Relaxed point defects in S8O (Pca21)

Each is one defect in a periodic cell, named by the atoms that it adds and removes. Nearby atoms may have rearranged, and its site needn't be the most stable one. Unless it was free, the lattice is the bulk crystal's, which may come from another functional.

One interstitial Br atom (BrO8S64, charge -1), loosely relaxed in r2SCAN+rVV10:
73
Lattice="0 8.0104 -7.9094 0 -8.0104 -7.9094 -13.1763 0 0" pbc="T T T"
S -11.595 0.006 -14.95
S -4.525 0.072 -14.83
Br -9.608 1.46 -13.394
O -2.378 1.545 -13.359
O -8.841 -1.701 -13.284
S -5.426 -2.64 -12.773
S -12.048 2.832 -12.478
S -3.152 1.459 -12.1
S -9.622 -1.538 -12.048
S -12.708 -3.694 -11.948
S -0.265 -0.079 -11.756
S -6.862 0.172 -11.796
S -5.928 3.938 -11.755
S -5.334 -1.167 -11.363
S -2.619 -4.478 -11.109
S -2.841 3.409 -11.055
S -9.331 -3.534 -11.02
S -12.161 1.369 -11.033
S -9.107 4.608 -11.027
S -2.02 0.057 -10.809
S -8.4 -0.317 -10.638
O -4.071 -6.414 -9.415
O -4.298 1.543 -9.395
O -10.775 -1.604 -9.336
S -7.766 -5.546 -8.792
S -7.819 2.581 -8.755
S -1.419 5.182 -8.817
S -1.17 -2.633 -8.736
S -11.6 3.687 -8.584
S -5.02 -3.646 -8.493
S -11.548 -4.446 -8.439
S -5.014 4.366 -8.425
S -6.017 7.706 -8.167
S -3.368 -6.46 -8.11
S -3.534 1.467 -8.13
S -10.222 6.664 -8.132
S -10.049 -1.571 -8.047
S -0.415 3.622 -7.975
S -0.366 -4.299 -7.874
S -7.002 -3.867 -7.919
S -6.314 -0.262 -7.931
S -12.841 0.175 -7.855
S -7.023 4.248 -7.895
S -7.593 -7.115 -7.49
S -1.446 6.72 -7.487
S -7.789 1.084 -7.358
S -1.182 -1.145 -7.337
S -10.52 4.648 -7.208
S -3.876 -4.528 -7.12
S -10.414 -3.545 -7.072
S -3.964 3.378 -7.056
S -4.657 0.037 -6.865
S -11.222 -0.181 -6.756
O -2.387 1.601 -5.485
O -8.9 -1.561 -5.448
S -11.929 2.626 -4.871
S -5.166 -2.442 -4.81
S -1.532 4.452 -4.594
S -1.825 -3.544 -4.495
S -8.246 3.553 -4.497
S -7.901 -4.301 -4.427
S -3.091 1.582 -4.183
S -9.61 -1.509 -4.149
S -0.312 -0.155 -4.042
S -6.861 0.304 -4.035
S -6.228 3.711 -3.99
S -13.022 -3.536 -3.868
S -5.271 -0.911 -3.472
S -11.984 1.151 -3.453
S -8.465 -0.066 -2.913
S -1.946 0.149 -2.949
O -10.79 -1.457 -1.589
S -0.045 0.055 -0.291

One interstitial Br atom (BrO8S64, charge +1), relaxed in r2SCAN+rVV10:
73
Lattice="0 8.0104 -7.9094 0 -8.0104 -7.9094 -13.1763 0 0" pbc="T T T"
S -13.017 0.26 -15.501
S -4.746 0.084 -14.686
S -11.42 -0.069 -14.374
O -2.426 1.5 -13.262
O -9.068 -1.548 -13.219
S -5.458 -2.627 -12.71
S -12.001 2.667 -12.603
S -3.134 1.453 -11.965
S -12.886 -3.576 -11.917
S -9.769 -1.498 -11.899
S -5.917 3.603 -11.916
S -6.909 0.178 -11.819
S -0.297 -0.182 -11.72
S -5.436 -1.176 -11.269
S -8.997 4.472 -11.31
S -12.038 1.214 -11.154
S -2.747 -4.526 -11.035
S -9.357 -3.477 -10.994
S -2.703 3.407 -10.955
S -8.532 -0.108 -10.702
S -1.971 0.074 -10.68
O -10.881 -1.557 -9.438
O -4.235 1.544 -9.374
S -7.846 -5.469 -8.845
S -7.849 2.56 -8.681
S -5.019 -3.705 -8.585
S -1.316 -2.555 -8.626
S -1.244 5.471 -8.643
S -11.68 -4.355 -8.46
S -5.036 4.364 -8.45
S -11.628 3.664 -8.393
S -10.126 -1.47 -8.165
S -3.526 -6.582 -8.067
S -3.491 1.488 -8.095
S -7.014 -3.793 -8.027
S -12.939 0.248 -7.958
S -6.273 -0.246 -7.91
S -0.464 3.763 -7.85
S -7.033 4.246 -7.876
S -6.333 7.738 -7.921
S -0.481 -4.231 -7.826
S -10.085 6.573 -7.539
S -7.847 -6.944 -7.429
S -7.748 1.072 -7.275
S -3.926 -4.595 -7.174
S -1.192 -1.068 -7.225
S -1.312 6.872 -7.151
S -10.526 -3.416 -7.136
S -3.937 3.428 -7.077
S -11.228 0.036 -6.968
S -10.536 4.492 -6.962
S -4.605 0.038 -6.858
O -8.536 -1.67 -5.689
O -2.333 1.553 -5.38
S -5.122 -2.723 -4.839
S -12.062 2.755 -4.816
S -7.875 -4.579 -4.678
S -1.699 -3.625 -4.462
S -8.285 3.625 -4.499
S -1.725 4.472 -4.519
S -9.188 -1.625 -4.407
O -10.596 -1.333 -4.34
S -6.476 0.155 -4.05
S -3.063 1.495 -4.097
S -12.863 -3.658 -3.955
S -6.272 3.709 -3.977
S -0.191 -0.102 -3.854
S -5.122 -1.265 -3.394
S -11.97 1.353 -3.35
S -8.234 -0.152 -3.143
S -1.835 0.192 -2.774
Br -10.918 -1.355 -1.604
O -4.209 1.43 -1.469

One interstitial Br atom (BrO8S64, atomic moments summing to 0.7 μB), relaxed in r2SCAN+rVV10:
73
Lattice="0 8.0104 -7.9094 0 -8.0104 -7.9094 -13.1763 0 0" pbc="T T T"
S -4.416 0.028 -14.856
S -11.365 -0.392 -14.562
Br -9.73 1.601 -13.691
O -9.002 -1.672 -13.287
O -2.375 1.602 -13.31
S -5.423 -2.634 -12.802
S -12.215 2.885 -12.518
S -3.176 1.482 -12.071
S -12.744 -3.667 -11.958
S -9.691 -1.573 -11.981
S -6.9 0.164 -11.876
S -6.084 3.77 -11.903
S -0.311 -0.08 -11.764
S -5.38 -1.159 -11.389
S -2.655 -4.472 -11.12
S -12.182 1.383 -11.107
S -9.224 4.547 -11.106
S -9.285 -3.538 -10.993
S -2.923 3.431 -10.987
S -2.038 0.082 -10.777
S -8.466 -0.22 -10.715
O -4.014 -6.419 -9.418
O -10.81 -1.517 -9.395
O -4.31 1.491 -9.386
O -10.734 6.496 -9.363
S -7.662 -5.584 -8.874
S -7.806 2.555 -8.792
S -1.241 -2.586 -8.735
S -1.282 5.45 -8.746
S -11.645 3.644 -8.595
S -11.604 -4.373 -8.506
S -4.967 -3.653 -8.502
S -5.012 4.346 -8.496
S -5.905 7.668 -8.203
S -3.304 -6.45 -8.118
S -10.095 -1.491 -8.099
S -3.54 1.447 -8.122
S -10.038 6.439 -8.062
S -6.958 -3.901 -7.971
S -0.408 -4.249 -7.896
S -6.322 -0.27 -7.892
S -12.915 0.222 -7.868
S -0.438 3.768 -7.941
S -7.012 4.229 -7.941
S -12.859 -7.831 -7.835
S -7.478 -7.161 -7.572
S -7.808 1.084 -7.372
S -1.226 -1.115 -7.315
S -1.246 6.918 -7.335
S -10.454 4.442 -7.204
S -3.854 -4.549 -7.113
S -10.458 -3.463 -7.15
S -3.913 3.411 -7.127
S -11.266 -0.11 -6.801
S -4.686 0.078 -6.809
O -8.951 -1.53 -5.46
O -2.36 1.557 -5.443
S -5.291 -2.595 -4.896
S -11.923 2.662 -4.86
S -8.081 -4.306 -4.586
S -1.569 4.444 -4.612
S -8.225 3.559 -4.499
S -1.935 -3.482 -4.413
S -9.65 -1.49 -4.158
S -3.055 1.547 -4.138
S -0.233 -0.139 -3.954
S -6.832 0.205 -4.017
S -6.201 3.706 -4.023
S -13.115 -3.498 -3.822
S -5.302 -1.103 -3.505
S -11.918 1.203 -3.428
S -8.435 -0.145 -2.886
S -1.846 0.2 -2.844
